Relaxed structures from a DFT study of Si at the coincidence interface of Cu(111) with N-terminated TiN(111)

They can include metastable forms and reference structures, such as a clean host or a free molecule. Learned potentials proposed many of the starting structures, and made any amorphous part.

A slab (Cu84N36SiTi27), relaxed in r2SCAN with the first 30 atoms held:
148
Lattice="7.5849 4.3791 0 -7.5849 4.3791 0 0 0 34.14" pbc="T T F"
Ti -0.851 1.46 12.562
Ti -3.37 2.925 12.562
Ti 1.687 2.925 12.562
Ti -5.908 4.39 12.562
Ti -0.851 4.39 12.562
Ti 4.206 4.39 12.562
Ti -3.38 5.839 12.562
Ti 1.677 5.839 12.562
Ti -0.842 7.304 12.562
N -5.062 2.925 13.506
N -0.005 2.925 13.506
N 5.052 2.925 13.506
N -0.005 0.006 13.638
N -2.534 1.465 13.649
N 2.523 1.465 13.649
N -2.534 4.385 13.638
N 2.523 4.385 13.638
N -0.005 5.844 13.649
Cu -1.256 0.756 15.253
Cu -2.558 2.927 15.253
Cu 2.499 2.927 15.253
Cu -6.316 5.093 15.253
Cu -3.784 5.134 15.253
Cu -1.259 5.093 15.253
Cu 1.273 5.135 15.253
Cu 3.798 5.093 15.253
Cu -0.029 7.306 15.253
Cu -5.062 2.925 15.401
Cu -0.005 2.925 15.401
Cu 5.052 2.925 15.401
Si 0.839 1.464 5.374
N 0.074 0.141 6.424
N 2.367 1.465 6.424
N 0.074 2.788 6.423
N -2.528 1.465 6.485
N -5.064 2.929 6.486
N 5.047 2.933 6.481
N -2.538 4.376 6.481
N 2.521 4.38 6.485
N 0.005 5.844 6.481
Ti -1.688 2.918 7.297
Ti 3.36 2.926 7.298
Ti -4.225 4.383 7.298
Ti 0.843 4.379 7.296
Ti 5.897 4.391 7.298
Ti -1.69 5.844 7.316
Ti 3.367 5.844 7.34
Ti 0.843 7.309 7.298
Ti 0.838 1.465 7.789
N -0.868 1.464 8.843
N -3.374 2.925 8.792
N 1.692 2.942 8.843
N -5.894 4.368 8.844
N -0.841 4.373 8.792
N 4.209 4.385 8.792
N -3.391 5.844 8.792
N 1.68 5.843 8.792
N -0.839 7.317 8.792
Ti -2.521 1.465 9.987
Ti -5.067 2.935 9.989
Ti -2.529 4.39 9.979
Ti 2.518 4.374 9.987
Ti -0.012 5.843 9.979
Ti -2.529 7.297 9.98
Ti -0.017 2.947 10.054
Ti -5.034 5.843 10.055
Ti -0.018 8.739 10.055
N -1.701 2.927 11.242
N 3.374 2.934 11.242
N -4.21 4.374 11.242
N 0.841 4.395 11.242
N 5.882 4.382 11.242
N -1.69 5.844 11.226
N 3.367 5.843 11.231
N 0.842 7.291 11.242
N 0.838 1.465 11.252
Cu -2.534 4.379 17.307
Cu 2.522 4.38 17.308
Cu 7.579 4.38 17.306
Cu -1.282 2.191 17.353
Cu 1.264 2.18 17.353
Cu 3.774 2.191 17.353
Cu -5.055 4.391 17.354
Cu 0.001 4.391 17.354
Cu 5.058 4.39 17.354
Cu -1.264 6.558 17.354
Cu 1.246 6.57 17.353
Cu 3.792 6.558 17.353
Cu -0.009 1.45 19.407
Cu 2.521 1.455 19.423
Cu -3.795 3.646 19.408
Cu -1.275 3.648 19.408
Cu 1.262 3.646 19.408
Cu 3.782 3.648 19.408
Cu -2.537 5.829 19.407
Cu -0.008 5.835 19.423
Cu 2.519 5.83 19.408
Cu 5.049 5.835 19.422
Cu -1.266 8.026 19.408
Cu 1.253 8.027 19.408
Cu -2.535 2.912 21.479
Cu -0.007 2.911 21.47
Cu 2.522 2.912 21.479
Cu -6.329 5.1 21.48
Cu -3.798 5.1 21.479
Cu -1.272 5.1 21.479
Cu 1.258 5.101 21.479
Cu 3.784 5.1 21.479
Cu 6.315 5.101 21.479
Cu -2.535 7.291 21.47
Cu -0.007 7.291 21.479
Cu 2.522 7.291 21.47
Cu -1.271 2.178 23.542
Cu 1.256 2.178 23.542
Cu -5.064 4.367 23.542
Cu -2.536 4.367 23.543
Cu -0.008 4.367 23.542
Cu 2.52 4.367 23.543
Cu 5.049 4.367 23.542
Cu -3.8 6.557 23.541
Cu -1.273 6.557 23.542
Cu 1.257 6.557 23.542
Cu 3.784 6.557 23.542
Cu -0.008 8.746 23.543
Cu -0.006 1.446 25.602
Cu -3.798 3.636 25.602
Cu -1.27 3.636 25.602
Cu 1.258 3.636 25.602
Cu 3.787 3.636 25.602
Cu -5.062 5.826 25.601
Cu -2.534 5.825 25.602
Cu -0.006 5.826 25.601
Cu 2.522 5.825 25.602
Cu 5.051 5.826 25.601
Cu -1.27 8.015 25.602
Cu 1.258 8.015 25.602
Cu -2.536 2.903 27.642
Cu -0.008 2.903 27.642
Cu 2.52 2.903 27.642
Cu -6.329 5.093 27.642
Cu -3.801 5.093 27.642
Cu -1.272 5.093 27.642
Cu 1.256 5.093 27.642
Cu 3.784 5.093 27.642
Cu 6.313 5.093 27.642
Cu -2.536 7.283 27.642
Cu -0.008 7.283 27.642
Cu 2.521 7.283 27.642

A slab (Cu83N36SiTi27), relaxed in r2SCAN with the first 30 atoms held:
147
Lattice="7.5849 4.3791 0 -7.5849 4.3791 0 0 0 34.14" pbc="T T F"
Ti -0.851 1.46 12.562
Ti -3.37 2.925 12.562
Ti 1.687 2.925 12.562
Ti -5.908 4.39 12.562
Ti -0.851 4.39 12.562
Ti 4.206 4.39 12.562
Ti -3.38 5.839 12.562
Ti 1.677 5.839 12.562
Ti -0.842 7.304 12.562
N -5.062 2.925 13.506
N -0.005 2.925 13.506
N 5.052 2.925 13.506
N -0.005 0.006 13.638
N -2.534 1.465 13.649
N 2.523 1.465 13.649
N -2.534 4.385 13.638
N 2.523 4.385 13.638
N -0.005 5.844 13.649
Cu -1.256 0.756 15.253
Cu -2.558 2.927 15.253
Cu 2.499 2.927 15.253
Cu -6.316 5.093 15.253
Cu -3.784 5.134 15.253
Cu -1.259 5.093 15.253
Cu 1.273 5.135 15.253
Cu 3.798 5.093 15.253
Cu -0.029 7.306 15.253
Cu -5.062 2.925 15.401
Cu -0.005 2.925 15.401
Cu 5.052 2.925 15.401
N -0.005 0.006 6.503
N -2.533 1.465 6.503
N 2.523 1.465 6.503
N -5.062 2.925 6.503
N -0.005 2.925 6.504
N 5.052 2.925 6.503
N -2.533 4.385 6.503
N 2.523 4.385 6.503
N -0.005 5.844 6.503
Ti 0.838 1.465 7.311
Ti -1.691 2.925 7.311
Ti 3.366 2.925 7.311
Ti -4.219 4.385 7.311
Ti 0.838 4.385 7.311
Ti 5.894 4.385 7.311
Ti -1.691 5.844 7.311
Ti 3.366 5.844 7.311
Ti 0.838 7.304 7.311
N -0.848 1.464 8.847
N -3.375 2.925 8.847
N 1.681 2.925 8.847
N -5.905 4.385 8.847
N -0.848 4.385 8.847
N 4.208 4.385 8.847
N -3.376 5.843 8.847
N 1.68 5.843 8.847
N -0.847 7.304 8.847
Ti -0.005 0.004 9.992
Ti -2.533 1.464 9.993
Ti 2.524 1.464 9.993
Ti -5.061 2.924 9.994
Ti -0.004 2.924 9.994
Ti 5.052 2.923 9.994
Ti -2.533 4.383 9.993
Ti 2.524 4.383 9.992
Ti -0.004 5.843 9.993
N 0.838 1.465 11.237
N -1.69 2.924 11.237
N 3.366 2.924 11.237
N -4.219 4.384 11.236
N 0.838 4.384 11.237
N 5.894 4.384 11.237
N -1.69 5.844 11.237
N 3.367 5.844 11.237
N 0.838 7.304 11.236
Cu -0.004 0.003 17.308
Cu -2.534 4.385 17.308
Cu 2.526 4.386 17.308
Cu -1.281 2.196 17.354
Cu 1.265 2.184 17.354
Cu 3.775 2.197 17.352
Cu -5.055 4.395 17.352
Cu 0.002 4.396 17.354
Cu 5.06 4.396 17.353
Cu -1.264 6.562 17.352
Cu 1.248 6.574 17.352
Cu 3.794 6.564 17.353
Cu -2.534 1.465 19.42
Cu -0.006 1.457 19.404
Cu 2.524 1.465 19.421
Cu -6.328 3.654 19.408
Cu -3.796 3.657 19.408
Cu -1.275 3.659 19.404
Cu 1.267 3.658 19.404
Cu 3.788 3.658 19.408
Cu 6.32 3.653 19.408
Cu -2.537 5.842 19.408
Cu -0.005 5.845 19.421
Cu 2.524 5.842 19.408
Cu -1.264 0.733 21.474
Cu 1.262 0.732 21.475
Cu -5.057 2.927 21.478
Cu -2.532 2.93 21.474
Cu 0 2.927 21.456
Cu 2.531 2.93 21.475
Cu 5.056 2.927 21.478
Cu -3.795 5.118 21.483
Cu -1.27 5.118 21.475
Cu 1.268 5.118 21.475
Cu 3.793 5.117 21.484
Cu -0.001 7.304 21.483
Cu -3.8 2.196 23.549
Cu -1.272 2.193 23.52
Cu 1.261 2.192 23.521
Cu 3.789 2.196 23.55
Cu -5.063 4.382 23.55
Cu -2.536 4.384 23.547
Cu -0.006 4.387 23.521
Cu 2.524 4.385 23.548
Cu 5.052 4.381 23.55
Cu 7.579 4.382 23.547
Cu -1.272 6.573 23.55
Cu 1.261 6.574 23.55
Cu -2.536 1.464 25.595
Cu -0.001 1.479 25.587
Cu 2.531 1.462 25.597
Cu 1.251 3.649 25.585
Cu -6.323 3.665 25.617
Cu -3.786 3.651 25.616
Cu -1.255 3.651 25.587
Cu 3.782 3.651 25.616
Cu 6.318 3.666 25.616
Cu -2.523 5.841 25.618
Cu 2.518 5.84 25.616
Cu -0.003 5.852 25.597
Cu -5.058 2.928 27.648
Cu 5.056 2.926 27.648
Cu -3.796 5.118 27.643
Cu 3.794 5.118 27.641
Cu -0.001 7.304 27.643
Cu -1.251 0.764 27.663
Cu 1.249 0.764 27.666
Cu -2.499 2.927 27.663
Si -0.001 2.926 27.668
Cu 2.497 2.925 27.663
Cu -1.249 5.091 27.667
Cu 1.246 5.091 27.663

A slab (Cu83N36SiTi27), relaxed in r2SCAN with the first 30 atoms held:
147
Lattice="7.5849 4.3791 0 -7.5849 4.3791 0 0 0 34.14" pbc="T T F"
Ti -0.851 1.46 12.562
Ti -3.37 2.925 12.562
Ti 1.687 2.925 12.562
Ti -5.908 4.39 12.562
Ti -0.851 4.39 12.562
Ti 4.206 4.39 12.562
Ti -3.38 5.839 12.562
Ti 1.677 5.839 12.562
Ti -0.842 7.304 12.562
N -5.062 2.925 13.506
N -0.005 2.925 13.506
N 5.052 2.925 13.506
N -0.005 0.006 13.638
N -2.534 1.465 13.649
N 2.523 1.465 13.649
N -2.534 4.385 13.638
N 2.523 4.385 13.638
N -0.005 5.844 13.649
Cu -1.256 0.756 15.253
Cu -2.558 2.927 15.253
Cu 2.499 2.927 15.253
Cu -6.316 5.093 15.253
Cu -3.784 5.134 15.253
Cu -1.259 5.093 15.253
Cu 1.273 5.135 15.253
Cu 3.798 5.093 15.253
Cu -0.029 7.306 15.253
Cu -5.062 2.925 15.401
Cu -0.005 2.925 15.401
Cu 5.052 2.925 15.401
Si 1.682 2.925 5.424
N 2.457 1.58 6.405
N 0.129 2.925 6.404
N 2.457 4.27 6.404
N 0.009 0.028 6.541
N -2.534 1.466 6.464
N -5.06 2.925 6.465
N 5.026 2.925 6.541
N -2.533 4.384 6.464
N 0.009 5.822 6.541
Ti -1.675 2.925 7.259
Ti -4.225 4.397 7.26
Ti 5.894 4.387 7.337
Ti -1.691 5.842 7.337
Ti 3.359 5.831 7.26
Ti 0.841 7.304 7.338
Ti 0.806 1.409 7.507
Ti 3.432 2.925 7.508
Ti 0.806 4.441 7.507
N -0.854 1.479 8.8
N -3.374 2.925 8.76
N -5.89 4.387 8.802
N -0.854 4.372 8.801
N 4.2 4.398 8.801
N -3.385 5.832 8.801
N 1.695 5.842 8.801
N -0.847 7.304 8.834
N 1.682 2.925 8.866
Ti -2.531 1.462 9.97
Ti 2.524 1.465 10.038
Ti -5.065 2.925 9.972
Ti -0.004 2.924 10.037
Ti 5.064 2.924 10.019
Ti -2.531 4.387 9.97
Ti 2.523 4.384 10.038
Ti 7.575 4.374 10.019
Ti -0.01 5.854 10.019
N 0.836 1.462 11.245
N -1.697 2.924 11.23
N 3.37 2.924 11.245
N -4.214 4.377 11.229
N 0.836 4.387 11.245
N 5.892 4.389 11.24
N -1.693 5.84 11.241
N 3.371 5.851 11.23
N 0.844 7.303 11.24
Cu -2.535 4.382 17.307
Cu 2.521 4.382 17.308
Cu 7.578 4.382 17.307
Cu -1.283 2.193 17.353
Cu 1.263 2.182 17.354
Cu 3.773 2.193 17.352
Cu -5.056 4.393 17.352
Cu 0 4.393 17.354
Cu 5.057 4.393 17.353
Cu -1.265 6.561 17.352
Cu 1.245 6.572 17.352
Cu 3.791 6.56 17.353
Cu -0.009 1.456 19.41
Cu 2.52 1.46 19.423
Cu -3.795 3.65 19.406
Cu -1.275 3.652 19.41
Cu 1.26 3.65 19.41
Cu 3.78 3.651 19.406
Cu 6.317 3.652 19.406
Cu -2.536 5.834 19.407
Cu -0.008 5.84 19.423
Cu 2.517 5.834 19.407
Cu 5.048 5.839 19.422
Cu 1.253 8.034 19.407
Cu 1.256 0.73 21.481
Cu -2.535 2.917 21.48
Cu -0.007 2.918 21.477
Cu 2.52 2.918 21.48
Cu 5.049 2.919 21.467
Cu -3.796 5.106 21.475
Cu -1.271 5.107 21.481
Cu 1.255 5.107 21.48
Cu 3.781 5.106 21.475
Cu 6.313 5.109 21.48
Cu -0.007 7.302 21.475
Cu 2.521 7.297 21.467
Cu -0.008 0.006 23.542
Cu -5.06 4.377 23.537
Cu -2.528 4.372 23.542
Cu 2.514 4.373 23.542
Cu 5.045 4.378 23.536
Cu -3.798 6.563 23.536
Cu -1.269 6.569 23.537
Cu 1.255 6.569 23.536
Cu 3.784 6.562 23.536
Cu -1.268 2.189 23.551
Cu 1.254 2.188 23.551
Cu -0.007 4.374 23.551
Cu -2.527 1.461 25.596
Cu -0.007 1.48 25.638
Cu 2.512 1.461 25.597
Cu -3.797 3.646 25.587
Cu -1.25 3.634 25.638
Cu 1.237 3.634 25.635
Cu 3.782 3.647 25.587
Cu 6.315 3.648 25.587
Cu -2.536 5.832 25.587
Cu -0.008 5.826 25.597
Cu 2.521 5.832 25.587
Cu 1.254 8.027 25.588
Cu -2.562 2.912 27.607
Cu 2.542 2.912 27.607
Cu 5.047 2.914 27.641
Cu -6.317 5.083 27.609
Cu -3.8 5.101 27.636
Cu -1.285 5.125 27.609
Cu 1.265 5.125 27.607
Cu 3.78 5.102 27.633
Cu 6.298 5.083 27.607
Cu -0.01 7.296 27.636
Cu 2.519 7.293 27.641
